Relaxed surfaces of TiS3 (P21/m)

Miller indices refer to the conventional cell with roughly a = 4.9 Å, b = 3.4 Å, c = 8.7 Å, beta = 97.6°. A slab's termination, or an adsorbate's site, needn't be the most stable one. Unless it was free, the lattice is the bulk crystal's, which may come from another functional.

A (001) slab (12 S and 4 Ti atoms), relaxed in r2SCAN+rVV10:
16
Lattice="3.4025 0 0 0 4.9959 0 0 0 29.134" pbc="T T F"
S 2.552 2.832 7.346
S 2.552 0.796 7.367
Ti 0.851 1.821 8.857
S 0.851 4.317 9.755
S 2.552 1.822 10.626
Ti 2.552 4.317 11.524
S 0.851 0.35 13.008
S 0.851 3.31 13.037
S 2.552 1.686 16.097
S 2.552 4.646 16.126
Ti 0.851 0.679 17.61
S 0.851 3.174 18.508
S 2.552 0.679 19.379
Ti 2.552 3.175 20.277
S 0.851 2.164 21.788
S 0.851 4.2 21.767

A (10-3) slab (30 S and 10 Ti atoms), relaxed in r2SCAN+rVV10:
40
Lattice="3.4025 0 0 0 16.3754 0 0 0 32.5916" pbc="T T F"
S 0.851 2.578 7.608
S 0.851 0.655 8.311
Ti 2.552 2.128 9.397
S 0.851 14.453 10.031
S 0.851 3.163 10.729
S 0.851 12.689 11.05
S 2.552 0.51 11.293
Ti 2.552 14.33 11.834
S 0.851 10.179 12.691
Ti 0.851 1.526 12.76
S 0.851 15.276 13.337
S 2.552 3.2 13.417
S 0.851 8.451 13.769
S 2.552 12.699 13.91
Ti 2.552 10.115 14.5
S 2.552 1.519 14.571
S 0.851 5.948 15.372
Ti 0.851 13.65 15.407
S 0.851 11.064 15.994
S 2.552 15.314 16.11
S 0.851 4.243 16.482
S 2.552 8.493 16.597
Ti 2.552 5.907 17.185
S 2.552 13.609 17.22
S 0.851 1.663 18.02
Ti 0.851 9.443 18.092
S 0.851 6.859 18.681
S 2.552 11.106 18.822
S 0.851 16.357 19.174
S 2.552 4.281 19.255
Ti 2.552 1.656 19.832
S 2.552 9.379 19.9
Ti 0.851 5.227 20.757
S 0.851 2.672 21.298
S 2.552 6.869 21.541
S 2.552 0.019 21.863
S 2.552 5.104 22.561
Ti 0.851 1.054 23.194
S 2.552 2.527 24.28
S 2.552 0.604 24.984

A (102) slab (24 S and 8 Ti atoms), relaxed in r2SCAN+rVV10:
32
Lattice="3.4025 0 0 0 14.1569 0 0 0 28.1122" pbc="T T F"
S 2.552 4.976 7.331
S 0.851 2.454 8.304
S 2.552 6.641 8.511
Ti 0.851 4.937 9.129
Ti 2.552 1.571 9.742
S 0.851 13.891 9.987
S 2.552 9.006 10.419
S 2.552 3.915 10.589
S 0.851 6.392 11.39
S 0.851 1.111 11.5
S 2.552 10.617 11.666
Ti 0.851 8.89 12.228
Ti 2.552 5.302 12.794
S 0.851 3.567 13.327
S 2.552 12.928 13.518
S 2.552 7.801 13.627
S 0.851 10.285 14.485
S 0.851 5.158 14.594
S 2.552 0.362 14.785
Ti 0.851 12.784 15.318
Ti 2.552 9.196 15.884
S 0.851 7.469 16.446
S 2.552 2.818 16.612
S 2.552 11.694 16.722
S 0.851 0.014 17.524
S 0.851 9.08 17.693
S 2.552 4.196 18.126
Ti 0.851 2.358 18.37
Ti 2.552 13.149 18.983
S 0.851 11.445 19.601
S 2.552 1.475 19.808
S 0.851 13.11 20.781

A (10-2) slab (24 S and 8 Ti atoms), relaxed in r2SCAN+rVV10:
32
Lattice="3.4025 0 0 0 12.4407 0 0 0 32.454" pbc="T T F"
S 0.851 2.628 7.524
S 0.851 0.906 8.63
Ti 2.552 2.581 9.368
S 0.851 3.881 10.441
S 0.851 11.201 10.867
S 2.552 1.413 11.569
S 0.851 9.703 12.248
Ti 2.552 11.477 12.654
Ti 0.851 2.725 12.779
S 2.552 4.501 13.059
S 0.851 0.29 13.913
S 0.851 7.61 14.388
S 2.552 3.109 14.55
S 2.552 10.344 15.033
S 0.851 6.177 15.833
Ti 2.552 7.954 16.166
Ti 0.851 11.598 16.288
S 2.552 0.935 16.621
S 0.851 9.209 17.421
S 0.851 4.003 17.904
S 2.552 11.943 18.066
S 2.552 6.822 18.541
S 0.851 2.611 19.395
Ti 2.552 4.387 19.675
Ti 0.851 8.075 19.8
S 2.552 9.85 20.206
S 0.851 5.699 20.885
S 2.552 8.352 21.587
S 2.552 3.231 22.013
Ti 0.851 4.531 23.086
S 2.552 6.206 23.824
S 2.552 4.484 24.93

A (101) slab (18 S and 6 Ti atoms), relaxed in r2SCAN+rVV10:
24
Lattice="3.4025 0 0 0 10.6831 0 0 0 25.7509" pbc="T T F"
S 2.552 6.275 7.311
S 0.851 3.576 7.505
S 0.851 0.483 8.326
Ti 2.552 2.312 8.625
S 2.552 7.52 8.928
Ti 0.851 5.708 9.021
S 2.552 4.303 10.12
S 0.851 1.363 10.174
S 2.552 9.216 11.428
S 0.851 6.431 11.601
Ti 2.552 4.985 12.639
S 0.851 3.17 12.656
Ti 0.851 8.569 13.112
S 2.552 10.383 13.095
S 2.552 7.122 14.15
S 0.851 4.338 14.323
S 2.552 1.507 15.577
S 0.851 9.25 15.631
Ti 2.552 7.846 16.73
S 0.851 6.034 16.822
Ti 0.851 0.558 17.126
S 2.552 2.387 17.425
S 2.552 9.978 18.246
S 0.851 7.279 18.44

A (10-1) slab (18 S and 6 Ti atoms), relaxed in r2SCAN+rVV10:
24
Lattice="3.4025 0 0 0 9.5553 0 0 0 30.2683" pbc="T T F"
S 0.851 2.354 7.379
S 0.851 1.188 9.062
Ti 2.552 3.02 9.098
S 0.851 4.635 9.595
S 2.552 2.79 11.578
S 2.552 6.214 11.786
S 0.851 0.06 11.943
Ti 0.851 4.462 12.198
Ti 2.552 1.009 13.483
S 2.552 5.485 13.692
S 0.851 8.78 13.8
S 0.851 2.651 14.172
S 2.552 0.86 16.096
S 2.552 4.286 16.469
S 0.851 7.581 16.576
Ti 0.851 2.502 16.786
Ti 2.552 8.604 18.07
S 2.552 3.45 18.326
S 0.851 6.852 18.482
S 0.851 0.721 18.691
S 2.552 8.431 20.674
Ti 0.851 0.49 21.17
S 2.552 2.322 21.206
S 2.552 1.157 22.89

A (100) slab (18 S and 6 Ti atoms), relaxed in r2SCAN+rVV10:
24
Lattice="3.4025 0 0 0 8.818 0 0 0 28.3462" pbc="T T F"
S 0.851 1.555 7.234
S 0.851 4.67 7.933
Ti 2.552 3.033 8.346
S 2.552 7.143 8.997
S 0.851 1.472 9.278
Ti 0.851 5.863 10.256
S 2.552 4.109 10.59
S 2.552 7.515 11.002
S 0.851 1.952 12.324
S 0.851 5.33 12.882
Ti 2.552 3.57 13.142
S 2.552 7.892 14.003
S 0.851 2.22 14.343
Ti 0.851 6.543 15.204
S 2.552 4.782 15.464
S 2.552 8.16 16.022
S 0.851 2.598 17.345
S 0.851 6.003 17.756
Ti 2.552 4.249 18.09
S 2.552 8.641 19.068
S 0.851 2.969 19.35
Ti 0.851 7.079 20.001
S 2.552 5.443 20.414
S 2.552 8.557 21.112
